Crystal record: Ca2MgCu2 (Immm)

This crystal was derived from Ca2MgRh2 (Immm; itself a constructed crystal) by replacing Rh by Cu.

Method
PBEsol: plane-wave DFT, gave the structure
HSE06: hybrid DFT, relaxed for itself
PET-OMat-S: machine-learned potential, relaxed for itself
r2SCAN: meta-GGA DFT, relaxed for itself

Computing times, on virtual CPUs of a shared AMD EPYC server
Method | k-points | One run
PBEsol | 10×10×10 | 49 s on 1 CPU
r2SCAN | 10×10×10 | 59 s on 1 CPU
HSE06 | 8×8×8 | 40 s on 8 CPUs
PET-OMat-S | n/a | under 1 s on 1 CPU
One run is the wall time to compute the 5-atom cell from scratch, at fixed geometry with those k-points, plus any analysis of its bands, orbitals and charges, which differs between methods.

HSE06 tends to make a metal's bands too wide and its moments too large, so a GGA is often nearer to measurement. The density of states is a broadened average over interpolated bands, and can be 20% or more from the value at the Fermi level itself.

Structure
data_Ca2MgCu2
_symmetry_space_group_name_H-M 'Immm'
_symmetry_Int_Tables_number 71
_cell_length_a 4.267
_cell_length_b 5.948
_cell_length_c 8.75
_cell_angle_alpha 90
_cell_angle_beta 90
_cell_angle_gamma 90
loop_
_atom_site_label
_atom_site_fract_x
_atom_site_fract_y
_atom_site_fract_z
Mg1 0.5 0 0
Ca1 0 0 0.2963
Cu1 0 0.293 0

Properties
Formation energy (eV/atom): PBEsol gives −0.099, HSE06 gives −0.113, PET-OMat-S gives −0.145, r2SCAN gives −0.098
Volume per atom (Å³): PBEsol gives 22.21, HSE06 gives 23.91, PET-OMat-S gives 23.05, r2SCAN gives 22.92
Bulk modulus (GPa): PBEsol gives 43, HSE06 gives 37, PET-OMat-S gives 40, r2SCAN gives 42
Density of states at E_F (states/eV per atom): PBEsol gives 0.60, HSE06 gives 0.47, r2SCAN gives 0.57
Shear modulus (GPa): PBEsol gives 19, HSE06 gives 17, PET-OMat-S gives 19, r2SCAN gives 19
Debye temperature from elasticity (K): PBEsol gives 280, HSE06 gives 265, PET-OMat-S gives 279, r2SCAN gives 278

It has no band gap in PBEsol. It has none in HSE06 either.

Stability
At 0 K, PBEsol finds no imaginary vibration at the zone centre.